Relaxed structures from a DFT study of Cu substituting for Ir at the Σ3 (111)[1-10] symmetric tilt grain boundary in CsCl-type IrAl

They can include metastable forms and reference structures, such as a clean host or a free molecule. Learned potentials proposed many of the starting structures, and made any amorphous part.

A periodic cell (Al64CuIr63), relaxed in r2SCAN:
128
Lattice="11.9744 0 0 0 11.9744 0 0 0 11.9744" pbc="T T T"
Ir 3.003 0 0.001
Ir 5.986 0 0.001
Ir 8.968 0 0.001
Cu 11.973 0 0
Ir 2.993 2.995 0.001
Ir 5.986 2.997 0.001
Ir 8.978 2.996 0.001
Ir 11.973 3.004 0.001
Ir 2.995 5.987 0.001
Ir 5.986 5.987 0.001
Ir 8.976 5.988 0.001
Ir 11.973 5.987 0.001
Ir 2.993 8.979 0
Ir 5.986 8.978 0
Ir 8.978 8.979 0.001
Ir 11.973 8.971 0
Al 1.466 1.467 1.468
Al 4.485 1.492 1.492
Al 7.486 1.492 1.492
Al 10.505 1.467 1.468
Al 1.49 4.487 1.492
Al 4.485 4.487 1.496
Al 7.486 4.487 1.496
Al 10.482 4.487 1.492
Al 1.49 7.488 1.492
Al 4.486 7.487 1.496
Al 7.486 7.487 1.496
Al 10.482 7.488 1.492
Al 1.466 10.507 1.468
Al 4.485 10.483 1.492
Al 7.486 10.483 1.492
Al 10.505 10.507 1.468
Ir 2.994 0 2.995
Ir 5.986 0 2.997
Ir 8.978 0 2.996
Ir 11.973 0 3.006
Ir 2.987 2.989 2.989
Ir 5.986 2.992 2.992
Ir 8.984 2.989 2.989
Ir 11.973 2.995 2.995
Ir 2.99 5.987 2.992
Ir 5.986 5.987 2.993
Ir 8.981 5.987 2.992
Ir 11.973 5.987 2.997
Ir 2.988 8.985 2.989
Ir 5.986 8.982 2.992
Ir 8.984 8.985 2.989
Ir 11.973 8.979 2.995
Al 1.49 1.492 4.487
Al 4.486 1.496 4.488
Al 7.486 1.497 4.488
Al 10.482 1.492 4.487
Al 1.494 4.487 4.488
Al 4.486 4.488 4.488
Al 7.485 4.488 4.488
Al 10.477 4.487 4.487
Al 1.494 7.487 4.488
Al 4.486 7.487 4.488
Al 7.485 7.487 4.488
Al 10.477 7.487 4.487
Al 1.49 10.483 4.487
Al 4.486 10.478 4.488
Al 7.486 10.478 4.488
Al 10.482 10.483 4.487
Ir 2.995 0 5.987
Ir 5.986 0 5.988
Ir 8.976 0 5.988
Ir 11.973 0 5.988
Ir 2.99 2.992 5.988
Ir 5.986 2.992 5.988
Ir 8.981 2.992 5.988
Ir 11.973 2.996 5.988
Ir 2.991 5.987 5.988
Ir 5.986 5.987 5.988
Ir 8.981 5.987 5.988
Ir 11.973 5.987 5.988
Ir 2.99 8.982 5.988
Ir 5.986 8.982 5.988
Ir 8.981 8.983 5.988
Ir 11.973 8.978 5.988
Al 1.49 1.492 7.488
Al 4.486 1.496 7.488
Al 7.486 1.497 7.488
Al 10.482 1.492 7.489
Al 1.494 4.487 7.488
Al 4.486 4.488 7.487
Al 7.485 4.488 7.487
Al 10.477 4.487 7.488
Al 1.494 7.487 7.488
Al 4.486 7.487 7.487
Al 7.485 7.487 7.487
Al 10.477 7.487 7.488
Al 1.49 10.483 7.488
Al 4.486 10.478 7.488
Al 7.486 10.478 7.488
Al 10.481 10.483 7.488
Ir 2.993 0 8.98
Ir 5.986 0 8.978
Ir 8.978 0 8.98
Ir 11.973 0 8.97
Ir 2.987 2.989 8.986
Ir 5.986 2.992 8.983
Ir 8.984 2.989 8.986
Ir 11.973 2.995 8.98
Ir 2.99 5.987 8.983
Ir 5.986 5.987 8.983
Ir 8.981 5.987 8.983
Ir 11.973 5.987 8.978
Ir 2.987 8.985 8.986
Ir 5.986 8.982 8.983
Ir 8.984 8.985 8.986
Ir 11.973 8.979 8.98
Al 1.466 1.467 10.508
Al 4.485 1.492 10.484
Al 7.486 1.492 10.484
Al 10.505 1.467 10.508
Al 1.49 4.487 10.484
Al 4.485 4.487 10.479
Al 7.486 4.487 10.479
Al 10.482 4.487 10.484
Al 1.49 7.488 10.484
Al 4.485 7.487 10.479
Al 7.486 7.487 10.479
Al 10.482 7.488 10.484
Al 1.466 10.507 10.508
Al 4.485 10.483 10.484
Al 7.486 10.483 10.484
Al 10.505 10.507 10.508

A periodic cell (Al64CuIr63), relaxed in r2SCAN with the first 20 atoms held:
128
Lattice="8.4672 0 0 4.2336 7.3328 0 0 0 28.9184" pbc="T T T"
Al 3.175 0.611 0
Al 7.409 0.611 0
Al 5.292 4.277 0
Al 9.526 4.277 0
Ir 3.175 3.055 1.289
Ir 7.409 3.055 1.289
Ir 5.292 6.722 1.289
Ir 9.526 6.722 1.289
Al 1.058 1.833 1.959
Al 5.292 1.833 1.959
Al 3.175 5.5 1.959
Al 7.409 5.5 1.959
Al 1.058 1.833 26.959
Al 5.292 1.833 26.959
Al 3.175 5.5 26.959
Al 7.409 5.5 26.959
Ir 3.175 3.055 27.63
Ir 7.409 3.055 27.63
Ir 5.292 6.722 27.63
Ir 9.526 6.722 27.63
Ir 3.175 0.611 2.974
Ir 7.409 0.61 2.974
Ir 5.291 4.277 2.974
Ir 9.525 4.277 2.974
Al 3.176 3.055 3.79
Al 7.409 3.055 3.787
Al 5.293 6.722 3.79
Al 9.526 6.722 3.79
Ir 1.059 1.833 4.668
Ir 5.292 1.833 4.669
Ir 3.176 5.499 4.669
Ir 7.409 5.5 4.668
Al 3.176 0.611 5.499
Al 7.41 0.61 5.498
Al 5.292 4.278 5.498
Al 9.527 4.278 5.498
Ir 3.176 3.057 6.39
Ir 7.41 3.055 6.383
Ir 5.292 6.721 6.39
Ir 9.528 6.721 6.39
Al 1.061 1.833 7.237
Al 5.292 1.833 7.238
Al 3.177 5.5 7.24
Al 7.41 5.501 7.237
Ir 3.177 0.611 8.094
Ir 7.41 0.613 8.097
Ir 5.295 4.277 8.097
Ir 9.526 4.277 8.097
Al 3.177 3.055 8.992
Al 7.411 3.056 8.97
Al 5.295 6.723 8.992
Al 9.527 6.723 8.992
Ir 1.066 1.831 9.812
Ir 5.288 1.83 9.813
Ir 3.178 5.501 9.817
Ir 7.411 5.507 9.812
Al 3.178 0.612 10.699
Al 7.411 0.6 10.687
Al 5.285 4.284 10.687
Al 9.537 4.284 10.686
Ir 7.411 3.056 11.476
Ir 3.177 3.022 11.555
Ir 5.325 6.74 11.555
Ir 9.498 6.739 11.555
Al 5.318 1.848 12.473
Al 9.503 1.848 12.474
Al 3.177 5.5 12.528
Al 7.411 5.471 12.475
Cu 3.177 0.612 13.138
Ir 7.412 0.624 13.175
Ir 5.305 4.272 13.175
Ir 9.517 4.272 13.175
Al 3.181 3.035 14.487
Al 7.416 3.06 14.465
Al 5.317 6.736 14.486
Al 9.511 6.736 14.487
Ir 3.177 0.613 15.679
Ir 7.412 0.612 15.745
Ir 5.294 4.28 15.745
Ir 9.53 4.28 15.745
Al 1.073 1.828 16.385
Al 5.281 1.828 16.386
Al 3.178 5.502 16.405
Al 7.411 5.516 16.385
Ir 3.178 3.066 17.41
Ir 7.411 3.057 17.406
Ir 5.289 6.72 17.411
Ir 9.535 6.72 17.41
Al 3.178 0.613 18.197
Al 7.411 0.617 18.237
Al 5.298 4.277 18.237
Al 9.525 4.277 18.237
Ir 1.065 1.833 19.103
Ir 5.29 1.833 19.103
Ir 3.178 5.502 19.114
Ir 7.411 5.506 19.103
Al 3.177 3.056 19.937
Al 7.411 3.057 19.932
Al 5.295 6.724 19.938
Al 9.527 6.724 19.937
Ir 3.177 0.612 20.82
Ir 7.41 0.614 20.827
Ir 5.295 4.278 20.827
Ir 9.526 4.278 20.827
Al 1.06 1.834 21.676
Al 5.293 1.834 21.676
Al 3.177 5.501 21.68
Al 7.41 5.502 21.676
Ir 3.176 3.056 22.533
Ir 7.41 3.057 22.533
Ir 5.293 6.723 22.533
Ir 9.526 6.723 22.533
Al 3.176 0.612 23.417
Al 7.41 0.613 23.42
Al 5.293 4.278 23.421
Al 9.526 4.278 23.42
Ir 1.059 1.834 24.25
Ir 5.292 1.834 24.25
Ir 3.175 5.5 24.251
Ir 7.409 5.5 24.251
Al 3.176 3.056 25.129
Al 7.409 3.056 25.129
Al 5.293 6.722 25.13
Al 9.526 6.722 25.129
Ir 3.175 0.611 25.944
Ir 7.409 0.611 25.945
Ir 5.292 4.278 25.945
Ir 9.525 4.278 25.945

A periodic cell (Al64CuIr63), relaxed in r2SCAN with the first 20 atoms held:
128
Lattice="8.4672 0 0 4.2336 7.3328 0 0 0 28.9184" pbc="T T T"
Al 3.175 0.611 0
Al 7.409 0.611 0
Al 5.292 4.277 0
Al 9.526 4.277 0
Ir 3.175 3.055 1.289
Ir 7.409 3.055 1.289
Ir 5.292 6.722 1.289
Ir 9.526 6.722 1.289
Al 1.058 1.833 1.959
Al 5.292 1.833 1.959
Al 3.175 5.5 1.959
Al 7.409 5.5 1.959
Al 1.058 1.833 26.959
Al 5.292 1.833 26.959
Al 3.175 5.5 26.959
Al 7.409 5.5 26.959
Ir 3.175 3.055 27.63
Ir 7.409 3.055 27.63
Ir 5.292 6.722 27.63
Ir 9.526 6.722 27.63
Ir 3.176 0.613 2.968
Ir 7.409 0.611 2.968
Ir 5.291 4.277 2.968
Ir 9.528 4.277 2.967
Al 3.176 3.056 3.789
Al 7.41 3.057 3.784
Al 5.294 6.722 3.785
Al 9.526 6.722 3.785
Ir 1.059 1.833 4.662
Ir 5.294 1.833 4.662
Ir 3.176 5.501 4.662
Ir 7.41 5.5 4.654
Al 3.177 0.613 5.492
Al 7.411 0.612 5.487
Al 5.293 4.278 5.492
Al 9.528 4.278 5.492
Ir 3.177 3.056 6.383
Ir 7.411 3.065 6.374
Ir 5.302 6.718 6.374
Ir 9.521 6.719 6.375
Al 1.06 1.834 7.23
Al 5.295 1.834 7.23
Al 3.178 5.501 7.23
Al 7.411 5.5 7.229
Ir 3.178 0.619 8.088
Ir 7.413 0.613 8.058
Ir 5.289 4.275 8.088
Ir 9.534 4.276 8.088
Al 3.179 3.057 9.014
Al 7.412 3.054 8.96
Al 5.292 6.724 8.96
Al 9.531 6.724 8.96
Ir 1.072 1.841 9.803
Ir 5.285 1.84 9.802
Ir 3.178 5.489 9.803
Ir 7.411 5.501 9.79
Al 3.179 0.632 10.675
Al 7.412 0.612 10.663
Al 5.277 4.269 10.673
Al 9.546 4.269 10.675
Ir 7.412 3.053 11.477
Ir 5.292 6.725 11.477
Ir 9.532 6.725 11.477
Cu 3.179 3.057 11.684
Al 5.307 1.825 12.507
Al 9.516 1.828 12.508
Al 7.41 5.5 12.46
Al 11.644 5.515 12.507
Ir 3.178 0.588 13.151
Ir 7.414 0.613 13.169
Ir 5.315 4.29 13.151
Ir 9.506 4.292 13.151
Al 3.181 3.06 14.534
Al 7.418 3.056 14.48
Al 5.296 6.73 14.48
Al 9.539 6.73 14.481
Ir 3.177 0.62 15.749
Ir 5.288 4.277 15.747
Ir 9.533 4.277 15.749
Ir 7.409 0.614 15.752
Al 1.06 1.836 16.423
Al 5.291 1.836 16.424
Al 3.176 5.501 16.424
Al 7.41 5.502 16.391
Ir 3.177 3.058 17.433
Ir 7.41 3.061 17.425
Ir 5.296 6.722 17.425
Ir 9.524 6.722 17.425
Al 3.176 0.613 18.244
Al 7.409 0.613 18.245
Al 5.293 4.279 18.243
Al 9.526 4.28 18.244
Ir 5.294 1.834 19.122
Ir 9.525 1.835 19.122
Ir 7.409 5.501 19.117
Ir 11.643 5.503 19.122
Al 7.409 3.058 19.949
Al 5.293 6.723 19.949
Al 9.526 6.723 19.949
Al 3.176 3.057 19.951
Ir 3.176 0.613 20.837
Ir 7.409 0.613 20.839
Ir 5.292 4.279 20.837
Ir 9.526 4.279 20.837
Al 1.058 1.834 21.689
Al 5.293 1.834 21.689
Al 3.176 5.502 21.689
Al 7.409 5.501 21.686
Ir 3.176 3.057 22.542
Ir 7.409 3.057 22.542
Ir 5.293 6.723 22.542
Ir 9.525 6.723 22.542
Al 3.175 0.612 23.428
Al 7.409 0.612 23.428
Al 5.292 4.279 23.428
Al 9.526 4.279 23.428
Ir 1.058 1.834 24.258
Ir 5.292 1.834 24.258
Ir 3.175 5.5 24.258
Ir 7.409 5.5 24.257
Al 3.175 3.056 25.134
Al 7.409 3.056 25.134
Al 5.292 6.722 25.134
Al 9.526 6.722 25.134
Ir 3.175 0.612 25.95
Ir 7.409 0.611 25.949
Ir 5.292 4.278 25.95
Ir 9.525 4.278 25.95

A slab (Al64CuIr63), relaxed in r2SCAN with the first 20 atoms held:
128
Lattice="8.4672 0 0 4.2336 7.3328 0 0 0 40.12" pbc="T T F"
Al 5.289 1.839 17.598
Al 9.523 1.839 17.598
Al 7.406 5.506 17.598
Al 11.639 5.506 17.598
Ir 3.172 3.061 18.259
Ir 7.406 3.061 18.259
Ir 5.289 6.728 18.259
Ir 9.523 6.728 18.259
Al 3.172 0.617 19.563
Al 7.406 0.617 19.563
Al 5.289 4.283 19.563
Al 9.523 4.283 19.563
Ir 3.172 3.061 20.841
Ir 7.406 3.061 20.841
Ir 5.289 6.728 20.841
Ir 9.523 6.728 20.841
Al 5.289 1.839 21.519
Al 9.523 1.839 21.519
Al 7.406 5.506 21.519
Al 11.639 5.506 21.519
Ir 7.406 0.646 6.527
Ir 5.314 4.269 6.528
Ir 9.497 4.27 6.528
Al 11.639 5.505 7.027
Al 1.082 1.823 7.107
Al 5.263 1.823 7.107
Al 7.406 5.537 7.105
Ir 3.172 3.035 8.039
Ir 5.31 6.739 8.041
Ir 9.501 6.739 8.041
Ir 7.406 3.061 8.085
Al 3.172 0.616 8.682
Al 7.406 0.616 8.904
Al 5.288 4.282 8.905
Al 9.523 4.282 8.905
Ir 1.066 1.832 9.768
Ir 5.278 1.832 9.768
Ir 7.406 5.518 9.767
Ir 11.639 5.505 9.801
Al 3.172 3.054 10.561
Al 7.406 3.06 10.574
Al 5.295 6.73 10.562
Al 9.517 6.73 10.562
Ir 3.172 0.617 11.466
Ir 7.406 0.622 11.49
Ir 5.294 4.279 11.49
Ir 9.517 4.279 11.49
Al 5.285 1.836 12.321
Al 9.526 1.836 12.321
Al 7.406 5.509 12.321
Al 11.639 5.505 12.331
Ir 3.172 3.062 13.177
Ir 7.406 3.061 13.188
Ir 5.287 6.726 13.177
Ir 9.524 6.726 13.177
Al 3.172 0.616 14.048
Al 7.406 0.618 14.064
Al 5.29 4.282 14.064
Al 9.521 4.282 14.064
Ir 5.288 1.838 14.894
Ir 9.524 1.838 14.894
Ir 7.406 5.507 14.894
Ir 11.639 5.505 14.896
Al 3.172 3.06 15.763
Al 7.406 3.061 15.765
Al 5.29 6.728 15.763
Al 9.522 6.728 15.763
Ir 3.172 0.617 16.582
Ir 7.406 0.617 16.586
Ir 5.289 4.284 16.586
Ir 9.523 4.284 16.586
Ir 3.172 0.618 22.523
Ir 7.406 0.618 22.522
Ir 5.289 4.284 22.522
Ir 9.523 4.284 22.522
Al 3.172 3.061 23.34
Al 7.406 3.06 23.338
Al 5.288 6.728 23.338
Al 9.524 6.728 23.338
Ir 5.289 1.84 24.216
Ir 9.523 1.84 24.216
Ir 7.406 5.506 24.211
Ir 11.64 5.506 24.216
Al 3.173 0.618 25.049
Al 7.406 0.617 25.046
Al 5.288 4.282 25.049
Al 9.524 4.282 25.049
Ir 3.173 3.061 25.93
Ir 7.406 3.058 25.927
Ir 5.287 6.728 25.927
Ir 9.525 6.728 25.927
Al 5.287 1.84 26.794
Al 9.526 1.84 26.794
Al 7.406 5.504 26.764
Al 11.64 5.501 26.794
Ir 3.173 0.614 27.637
Ir 7.406 0.615 27.638
Ir 5.29 4.282 27.637
Ir 9.523 4.282 27.637
Al 3.173 3.059 28.519
Al 7.406 3.054 28.511
Al 5.285 6.728 28.511
Al 9.527 6.728 28.511
Ir 7.406 5.502 29.311
Ir 1.062 1.839 29.358
Ir 5.284 1.839 29.358
Ir 3.173 5.495 29.358
Al 7.406 0.614 30.25
Al 3.173 0.622 30.278
Al 5.283 4.277 30.277
Al 9.53 4.277 30.277
Ir 7.406 3.047 31.029
Ir 5.281 6.729 31.029
Ir 9.532 6.729 31.029
Ir 3.173 3.058 31.061
Al 7.406 5.503 31.845
Al 1.065 1.843 32.186
Al 5.281 1.843 32.186
Al 3.173 5.495 32.187
Ir 7.406 0.616 32.743
Ir 3.173 0.591 32.799
Ir 5.311 4.294 32.799
Ir 9.502 4.294 32.799
Al 3.173 3.055 33.636
Al 7.406 3.002 33.657
Al 5.24 6.75 33.657
Al 9.573 6.75 33.657
Cu 7.406 5.504 34.173

A slab (Al64CuIr63), relaxed in r2SCAN with the first 20 atoms held:
128
Lattice="8.4672 0 0 4.2336 7.3328 0 0 0 40.12" pbc="T T F"
Al 5.289 1.839 17.598
Al 9.523 1.839 17.598
Al 7.406 5.506 17.598
Al 11.639 5.506 17.598
Ir 3.172 3.061 18.259
Ir 7.406 3.061 18.259
Ir 5.289 6.728 18.259
Ir 9.523 6.728 18.259
Al 3.172 0.617 19.563
Al 7.406 0.617 19.563
Al 5.289 4.283 19.563
Al 9.523 4.283 19.563
Ir 3.172 3.061 20.841
Ir 7.406 3.061 20.841
Ir 5.289 6.728 20.841
Ir 9.523 6.728 20.841
Al 5.289 1.839 21.519
Al 9.523 1.839 21.519
Al 7.406 5.506 21.519
Al 11.639 5.506 21.519
Ir 7.406 0.625 6.494
Ir 5.294 4.282 6.495
Ir 9.517 4.282 6.495
Cu 3.172 0.617 6.594
Al 11.639 5.505 7.038
Al 5.319 1.857 7.089
Al 9.492 1.857 7.089
Al 7.406 5.47 7.086
Ir 3.172 3.006 8.004
Ir 5.336 6.755 8.005
Ir 9.475 6.755 8.005
Ir 7.406 3.061 8.069
Al 3.172 0.616 8.932
Al 7.406 0.603 8.875
Al 5.277 4.289 8.875
Al 9.534 4.289 8.875
Ir 5.288 1.838 9.76
Ir 9.523 1.838 9.76
Ir 7.406 5.507 9.759
Ir 11.639 5.505 9.755
Al 3.172 3.063 10.55
Al 7.406 3.061 10.573
Al 5.287 6.726 10.551
Al 9.524 6.726 10.551
Ir 3.172 0.617 11.489
Ir 7.406 0.618 11.476
Ir 5.291 4.282 11.475
Ir 9.521 4.282 11.475
Al 5.29 1.839 12.321
Al 9.522 1.839 12.321
Al 7.406 5.504 12.32
Al 11.639 5.505 12.318
Ir 3.172 3.062 13.171
Ir 7.406 3.061 13.181
Ir 5.288 6.726 13.172
Ir 9.524 6.726 13.172
Al 3.172 0.617 14.065
Al 7.406 0.616 14.059
Al 5.288 4.283 14.059
Al 9.524 4.283 14.059
Ir 5.289 1.839 14.891
Ir 9.523 1.839 14.891
Ir 7.406 5.506 14.891
Ir 11.639 5.506 14.888
Al 3.172 3.061 15.762
Al 7.406 3.061 15.765
Al 5.289 6.727 15.762
Al 9.523 6.727 15.762
Ir 3.172 0.618 16.584
Ir 7.406 0.617 16.581
Ir 5.289 4.284 16.581
Ir 9.523 4.284 16.581
Ir 3.172 0.617 22.521
Ir 7.406 0.617 22.521
Ir 5.289 4.283 22.521
Ir 9.523 4.283 22.521
Al 3.172 3.06 23.338
Al 7.406 3.06 23.339
Al 5.289 6.726 23.339
Al 9.523 6.726 23.339
Ir 5.289 1.838 24.213
Ir 9.523 1.838 24.213
Ir 7.406 5.504 24.213
Ir 11.639 5.504 24.213
Al 3.172 0.615 25.048
Al 7.406 0.615 25.048
Al 5.289 4.281 25.047
Al 9.523 4.281 25.047
Ir 3.172 3.058 25.924
Ir 7.406 3.058 25.924
Ir 5.289 6.725 25.924
Ir 9.523 6.725 25.924
Al 5.289 1.835 26.791
Al 9.523 1.835 26.791
Al 7.406 5.502 26.791
Al 11.639 5.502 26.791
Ir 3.172 0.613 27.632
Ir 7.406 0.613 27.632
Ir 5.289 4.279 27.632
Ir 9.523 4.279 27.632
Al 3.172 3.057 28.509
Al 7.406 3.057 28.509
Al 5.289 6.723 28.509
Al 9.523 6.723 28.509
Ir 5.289 1.833 29.347
Ir 9.523 1.833 29.347
Ir 7.406 5.5 29.347
Ir 11.639 5.5 29.347
Al 3.172 0.612 30.26
Al 7.406 0.612 30.26
Al 5.289 4.278 30.26
Al 9.523 4.278 30.26
Ir 3.172 3.055 31.018
Ir 7.406 3.055 31.018
Ir 5.289 6.722 31.018
Ir 9.523 6.722 31.018
Al 5.289 1.835 32.159
Al 9.523 1.835 32.158
Al 7.406 5.501 32.158
Al 11.639 5.501 32.158
Ir 3.172 0.613 32.748
Ir 7.406 0.613 32.748
Ir 5.289 4.28 32.748
Ir 9.523 4.28 32.748
Al 3.172 3.054 33.623
Al 7.406 3.054 33.623
Al 5.289 6.72 33.623
Al 9.522 6.721 33.623
